Crystal record: TaNi6Si4 (P-6m2)

TaNi6Si4 was derived from ZrNi6Si4 (P-6m2; itself a constructed crystal) by replacing Zr by Ta.

The DFT code relaxed the cell in r2SCAN, with the DFT code's soft PAW datasets, plane waves to 500 eV, Gaussian smearing of 0.1 eV. A copy was also relaxed with the hybrid HSE06.

Computing times, on virtual CPUs of a shared AMD EPYC server
Method | k-points | One run
r2SCAN | 5×5×9 | 51 s on 1 CPU
r2SCAN+rVV10 | 5×5×9 | 38 s on 1 CPU
HSE12s | 5×5×9 | 2 min on 6 CPUs
HSE06 | 5×5×9 | 80 s on 6 CPUs
One run is the wall time to compute the 11-atom cell from scratch, at fixed geometry with those k-points, plus any analysis of its bands, orbitals and charges, which differs between methods.

The properties listed below are for a state with no moment on Ni. The resistivity is only the part that phonons cause in a perfect, ordered crystal, by the Boltzmann equation with harmonic phonons and no thermal expansion. In tests, half of 74 compounds measured 1.1 to 2 times r2SCAN's value, or 1.2 to 2.1 times PBEsol's, in part from their defects. A quarter measured more, carbides often several times as much, and a few about a third less than was computed. Spin-orbit coupling is left out, and can matter with Ta: in tests with Ta, W, Re, Ir and Pt, leaving it out put the resistivity 4 to 36% low. The mean over directions is the inverse of the mean conductivity, and is near a polycrystal's value. HSE06 tends to make a metal's bands too wide and its moments too large, so a GGA is often nearer to measurement.

data_TaNi6Si4
_symmetry_space_group_name_H-M 'P-6m2'
_symmetry_Int_Tables_number 187
_cell_length_a 6.516
_cell_length_b 6.516
_cell_length_c 3.502
_cell_angle_alpha 90
_cell_angle_beta 90
_cell_angle_gamma 120
loop_
_atom_site_label
_atom_site_fract_x
_atom_site_fract_y
_atom_site_fract_z
Si1 0 0 0
Si2 0.0471 0.5235 0.5
Ni1 0.201 0.4021 0
Ni2 0.2667 0.1334 0.5
Ta1 0.6667 0.3333 0

At 0 K, r2SCAN finds no imaginary vibration in a supercell of 176 atoms.

Method | Formation energy (eV/atom) | Volume per atom (Å³) | Resistivity from phonons at 300 K (mean over directions), in μΩ cm
r2SCAN | −0.515 | 11.70 | 41.6
HSE06 | −0.571 | 11.65 | n/a

It has no band gap in r2SCAN, and the states at the Fermi level are mainly Ni d and Ta d. It has none in HSE12s or HSE06 either. The tight-binding model GFN1-xTB has no result, as it relaxes the crystal to another structure.